Relaxed structures: P63/mmc CuAlO2(10-10) on P-4m2 Si3Ge(110) [diamond structure (100)]

2 cells of CuAlO2(10-10) on 2 of Si3Ge(110), with [1-210] along [1-10]; the film is strained by −2.7% and −3.5% in the plane and +1.7% along its normal. The learned potential PET-MAD placed the film on the substrate, for up to three pairs of terminations. DFT then relaxed up to 6 Å on each side of the interface, with the rest of the substrate held and the rest of the film rigid, and the same atoms of each slab alone.

The interface (32 Al, 32 Cu, 18 Ge, 8 H, 64 O and 54 Si atoms), relaxed in r2SCAN+rVV10:
208
Lattice="5.4703 0 0 0 10.9919 0 0 0 60.48" pbc="T T F"
H 3.181 0.549 7.149
H 4.9 2.248 7.143
H 3.181 6.045 7.149
H 4.9 7.744 7.143
Si 4.038 1.404 8.016
Si 4.038 6.9 8.016
H 0.775 4.768 8.395
H 0.775 10.264 8.395
H 1.963 3.562 8.529
H 1.963 9.058 8.529
Ge 5.4 0.074 9.377
Si 2.776 2.713 9.435
Ge 5.4 5.57 9.377
Si 2.776 8.209 9.435
Si 1.348 1.402 10.75
Si 4.125 4.102 10.75
Si 1.348 6.898 10.75
Si 4.125 9.598 10.75
Si 0.007 2.755 12.13
Ge 2.729 5.493 12.114
Si 0.007 8.251 12.13
Ge 2.729 10.989 12.114
Si 4.098 1.408 13.484
Si 1.374 4.09 13.494
Si 4.098 6.904 13.484
Si 1.374 9.586 13.494
Ge 0 0 14.858
Si 2.735 2.748 14.858
Ge 0 5.496 14.858
Si 2.735 8.244 14.858
Si 1.368 1.401 16.225
Si 4.103 4.095 16.225
Si 1.368 6.897 16.225
Si 4.103 9.591 16.225
Ge 2.735 0 17.593
Si 0 2.748 17.593
Ge 2.735 5.496 17.593
Si 0 8.244 17.593
Si 4.103 1.401 18.961
Si 1.368 4.095 18.961
Si 4.103 6.897 18.961
Si 1.368 9.591 18.961
Ge 0 0 20.328
Si 2.735 2.748 20.328
Ge 0 5.496 20.328
Si 2.735 8.244 20.328
Si 1.368 1.401 21.696
Si 4.103 4.095 21.696
Si 1.368 6.897 21.696
Si 4.103 9.591 21.696
Ge 2.735 0 23.063
Si 0 2.748 23.063
Ge 2.735 5.496 23.063
Si 0 8.244 23.063
Si 4.103 1.401 24.431
Si 1.368 4.095 24.431
Si 4.103 6.897 24.431
Si 1.368 9.591 24.431
Ge 0 0 25.798
Si 2.735 2.748 25.798
Ge 0 5.496 25.798
Si 2.735 8.244 25.798
Si 1.381 1.397 27.203
Si 4.147 4.045 27.177
Si 1.381 6.878 27.153
Si 4.049 9.635 27.153
Si 5.387 8.222 28.415
Ge 2.792 5.457 28.5
Ge 2.713 0.006 28.637
Si 0.058 2.75 28.63
Si 1.262 9.459 29.828
Si 4.111 6.883 29.884
Si 4.171 1.385 30.03
Si 1.423 4.165 29.983
Si 2.365 7.837 31.16
Si 3.113 3.218 31.298
Ge 0.437 5.958 31.277
Ge 5.387 10.649 31.415
Cu 3.558 1.079 32.289
Si 3.988 5.069 32.521
Si 3.285 9.595 32.47
Cu 1.495 10.947 33.202
O 3.756 8.956 33.964
O 1.056 1.616 34.113
O 3.78 1.652 34.083
O 1.061 8.981 34.081
Cu 3.767 5.288 34.755
Al 2.42 2.409 34.949
Al 5.151 2.369 34.946
Al 5.162 8.235 34.919
Al 2.383 8.178 34.953
O 3.782 7.136 35.613
O 1.042 3.491 35.686
O 3.786 3.522 35.686
Cu 1.027 5.298 35.686
O 1.029 7.112 35.691
O 2.419 1.625 36.636
O 5.144 1.621 36.641
O 2.415 9.002 36.605
O 5.134 9.007 36.597
Cu 2.414 10.811 36.732
Cu 5.142 10.811 36.745
Al 1.046 2.59 37.417
Al 3.781 2.634 37.396
Al 1.038 8.041 37.41
Al 3.777 8.009 37.385
O 2.408 7.114 38.234
O 5.143 7.115 38.236
O 2.408 3.522 38.252
O 5.152 3.522 38.253
Cu 2.392 5.317 38.278
Cu 5.163 5.317 38.278
O 1.044 1.636 39.087
O 3.779 1.641 39.082
O 1.041 8.994 39.073
O 3.777 8.992 39.069
Cu 1.043 10.812 39.099
Cu 3.777 10.814 39.092
Al 2.411 2.57 39.915
Al 5.146 2.57 39.915
Al 2.41 8.066 39.914
Al 5.145 8.066 39.914
O 1.044 3.512 40.747
O 3.779 3.512 40.747
Cu 1.043 5.318 40.742
Cu 3.778 5.318 40.742
O 1.041 7.125 40.748
O 3.776 7.125 40.748
O 2.411 1.629 41.576
O 5.146 1.629 41.576
O 2.41 9.008 41.574
O 5.145 9.008 41.574
Cu 2.41 10.814 41.578
Cu 5.146 10.814 41.578
Al 1.043 2.57 42.409
Al 3.778 2.57 42.409
Al 1.042 8.066 42.408
Al 3.777 8.066 42.408
O 2.412 3.512 43.241
O 5.147 3.512 43.241
Cu 2.41 5.318 43.236
Cu 5.146 5.318 43.236
O 2.409 7.125 43.243
O 5.144 7.125 43.243
O 1.043 1.629 44.071
O 3.778 1.629 44.071
O 1.042 9.008 44.068
O 3.777 9.008 44.068
Cu 1.043 10.814 44.073
Cu 3.778 10.814 44.073
Al 2.411 2.57 44.904
Al 5.146 2.57 44.904
Al 2.41 8.066 44.903
Al 5.145 8.066 44.903
O 1.044 3.512 45.736
O 3.779 3.512 45.736
Cu 1.043 5.318 45.731
Cu 3.778 5.318 45.731
O 1.041 7.125 45.737
O 3.776 7.125 45.737
O 2.411 1.629 46.565
O 5.146 1.629 46.565
O 2.41 9.008 46.563
O 5.145 9.008 46.563
Cu 2.41 10.814 46.567
Cu 5.146 10.814 46.567
Al 1.043 2.57 47.398
Al 3.778 2.57 47.398
Al 1.042 8.066 47.397
Al 3.777 8.066 47.397
O 2.411 3.502 48.23
O 5.146 3.502 48.23
Cu 2.411 5.318 48.227
Cu 5.146 5.318 48.227
O 2.409 7.134 48.23
O 5.144 7.134 48.23
O 1.043 1.623 49.066
O 3.778 1.623 49.066
O 1.042 9.013 49.066
O 3.777 9.013 49.066
Cu 1.044 10.813 49.076
Cu 3.779 10.813 49.076
Al 2.41 2.55 49.9
Al 5.145 2.55 49.9
Al 2.409 8.086 49.9
Al 5.144 8.086 49.9
O 1.043 3.509 50.686
O 3.778 3.509 50.686
Cu 1.041 5.317 50.686
Cu 3.776 5.317 50.686
O 1.041 7.125 50.684
O 3.776 7.125 50.684
O 2.41 1.641 51.648
O 5.145 1.641 51.648
O 2.408 8.99 51.649
O 5.144 8.99 51.649
Cu 2.408 10.812 51.569
Cu 5.143 10.812 51.569
Al 1.043 2.745 52.387
Al 3.778 2.745 52.387
Al 1.042 7.885 52.386
Al 3.777 7.885 52.386
O 2.41 3.473 53.261
O 5.146 3.473 53.261
Cu 2.411 5.314 53.323
Cu 5.146 5.314 53.323
O 2.409 7.155 53.258
O 5.144 7.155 53.258

The strained slab of P63/mmc CuAlO2(10-10) alone (32 Al, 32 Cu and 64 O atoms), relaxed in r2SCAN+rVV10:
128
Lattice="5.4703 0 0 0 10.9919 0 0 0 33.6" pbc="T T F"
O 1.038 1.632 7.2
O 3.773 1.633 7.2
O 1.038 8.938 7.199
O 3.773 8.939 7.199
Cu 1.038 10.781 7.167
Cu 3.773 10.781 7.167
Al 2.405 2.356 8.077
Al 5.141 2.356 8.077
Al 2.406 8.216 8.076
Al 5.141 8.216 8.076
O 1.038 3.467 8.813
O 3.773 3.467 8.812
O 1.038 7.106 8.813
O 3.773 7.105 8.813
Cu 1.038 5.286 8.908
Cu 3.773 5.286 8.908
O 2.406 1.599 9.77
O 5.141 1.6 9.77
O 2.405 8.974 9.769
O 5.141 8.974 9.769
Cu 2.405 10.783 9.779
Cu 5.141 10.783 9.779
Al 1.038 2.563 10.557
Al 3.773 2.563 10.558
Al 1.038 8.012 10.557
Al 3.773 8.012 10.557
O 2.406 3.487 11.39
O 5.141 3.487 11.39
Cu 2.406 5.288 11.384
Cu 5.141 5.287 11.384
O 2.405 7.088 11.39
O 5.141 7.088 11.391
O 1.039 1.609 12.226
O 3.774 1.609 12.226
O 1.038 8.967 12.225
O 3.773 8.967 12.225
Cu 1.038 10.784 12.231
Cu 3.773 10.784 12.231
Al 2.406 2.541 13.063
Al 5.141 2.541 13.063
Al 2.405 8.037 13.062
Al 5.141 8.037 13.062
O 1.04 3.482 13.895
O 3.775 3.482 13.895
Cu 1.038 5.289 13.89
Cu 3.773 5.289 13.89
O 1.037 7.096 13.896
O 3.772 7.096 13.896
O 2.406 1.6 14.724
O 5.141 1.6 14.724
O 2.405 8.978 14.722
O 5.141 8.978 14.722
Cu 2.406 10.785 14.726
Cu 5.141 10.785 14.726
Al 1.039 2.541 15.558
Al 3.774 2.541 15.558
Al 1.038 8.037 15.556
Al 3.773 8.037 15.556
O 2.407 3.482 16.39
O 5.142 3.482 16.39
Cu 2.406 5.289 16.384
Cu 5.141 5.289 16.384
O 2.404 7.096 16.391
O 5.139 7.096 16.391
O 1.039 1.6 17.219
O 3.774 1.6 17.219
O 1.038 8.978 17.216
O 3.773 8.978 17.216
Cu 1.038 10.785 17.221
Cu 3.774 10.785 17.221
Al 2.406 2.541 18.052
Al 5.141 2.541 18.052
Al 2.405 8.037 18.051
Al 5.141 8.037 18.051
O 1.04 3.482 18.884
O 3.775 3.482 18.884
Cu 1.038 5.289 18.879
Cu 3.773 5.289 18.879
O 1.037 7.096 18.885
O 3.772 7.096 18.885
O 2.406 1.6 19.713
O 5.141 1.6 19.713
O 2.405 8.978 19.711
O 5.141 8.978 19.711
Cu 2.406 10.785 19.715
Cu 5.141 10.785 19.715
Al 1.039 2.541 20.547
Al 3.774 2.541 20.547
Al 1.038 8.037 20.545
Al 3.773 8.037 20.545
O 2.407 3.473 21.378
O 5.142 3.473 21.378
Cu 2.406 5.289 21.375
Cu 5.141 5.289 21.375
O 2.405 7.104 21.378
O 5.14 7.104 21.378
O 1.039 1.593 22.215
O 3.774 1.593 22.215
O 1.037 8.983 22.214
O 3.772 8.983 22.214
Cu 1.039 10.784 22.224
Cu 3.774 10.784 22.224
Al 2.406 2.52 23.048
Al 5.141 2.52 23.048
Al 2.404 8.057 23.048
Al 5.139 8.057 23.048
O 1.039 3.479 23.834
O 3.774 3.479 23.834
Cu 1.036 5.287 23.834
Cu 3.772 5.287 23.834
O 1.036 7.095 23.832
O 3.771 7.095 23.832
Cu 2.404 10.782 24.717
Cu 5.139 10.782 24.717
O 2.406 1.612 24.796
O 5.141 1.612 24.796
O 2.404 8.961 24.797
O 5.139 8.961 24.797
Al 1.038 2.716 25.535
Al 3.774 2.716 25.535
Al 1.037 7.856 25.534
Al 3.772 7.856 25.534
O 2.406 3.443 26.409
O 5.141 3.443 26.409
O 2.404 7.126 26.406
O 5.139 7.126 26.406
Cu 2.406 5.285 26.471
Cu 5.141 5.285 26.471
